Relaxed structures: RaAg2SiSe4

In RaAg2SiSe4, every Se atom was replaced by S or Te. Each began in the structure of RaAg2SiSe4, and the atoms and the lattice relaxed within its symmetry.

RaAg2SiSe4 (I222), relaxed in PBEsol (VASP):
{"group": "I222", "cell": {"a": 6.882, "b": 7.298, "c": 8.358}, "sites": [["Ag", "4i", 0, 0, 0.3185], ["Ra", "2b", 0, 0.5, 0.5], ["Se", "8k", 0.1884, 0.3135, 0.8434], ["Si", "2d", 0, 0.5, 0]]}

RaAg2SiSe4 (I222), relaxed in HSE06 (VASP):
{"group": "I222", "cell": {"a": 6.957, "b": 7.407, "c": 8.529}, "sites": [["Ag", "4i", 0, 0, 0.3023], ["Ra", "2b", 0, 0.5, 0.5], ["Se", "8k", 0.1862, 0.3184, 0.8472], ["Si", "2d", 0, 0.5, 0]]}

RaAg2SiS4 (I222), relaxed in HSE06 (VASP):
{"group": "I222", "cell": {"a": 6.665, "b": 6.969, "c": 8.275}, "sites": [["Ag", "4i", 0, 0, 0.2838], ["Ra", "2b", 0, 0.5, 0.5], ["S", "8k", 0.1826, 0.321, 0.8524], ["Si", "2d", 0, 0.5, 0]]}

RaAg2SiTe4 (I222), relaxed in PBEsol (VASP):
{"group": "I222", "cell": {"a": 7.379, "b": 7.81, "c": 8.815}, "sites": [["Ag", "4i", 0, 0, 0.3296], ["Ra", "2b", 0, 0.5, 0.5], ["Si", "2d", 0, 0.5, 0], ["Te", "8k", 0.1956, 0.3087, 0.8368]]}

RaAg2SiS4 (I222), held on the lattice of RaAg2SiSe4, relaxed in r2SCAN (VASP):
{"group": "I222", "cell": {"a": 6.944, "b": 7.46, "c": 8.494}, "sites": [["Ag", "4i", 0, 0, 0.3283], ["Ra", "2b", 0, 0.5, 0.5], ["S", "8k", 0.1846, 0.3375, 0.8522], ["Si", "2d", 0, 0.5, 0]]}

RaAg2SiS4 (I222), held on the lattice of RaAg2SiSe4, relaxed in PBEsol (VASP):
{"group": "I222", "cell": {"a": 6.882, "b": 7.298, "c": 8.358}, "sites": [["Ag", "4i", 0, 0, 0.327], ["Ra", "2b", 0, 0.5, 0.5], ["S", "8k", 0.1873, 0.3343, 0.8492], ["Si", "2d", 0, 0.5, 0]]}

RaAg2SiS4 (I222), held on the lattice of RaAg2SiSe4, relaxed in HSE06 (VASP):
{"group": "I222", "cell": {"a": 6.952, "b": 7.428, "c": 8.524}, "sites": [["Ag", "4i", 0, 0, 0.3227], ["Ra", "2b", 0, 0.5, 0.5], ["S", "8k", 0.1837, 0.338, 0.8525], ["Si", "2d", 0, 0.5, 0]]}
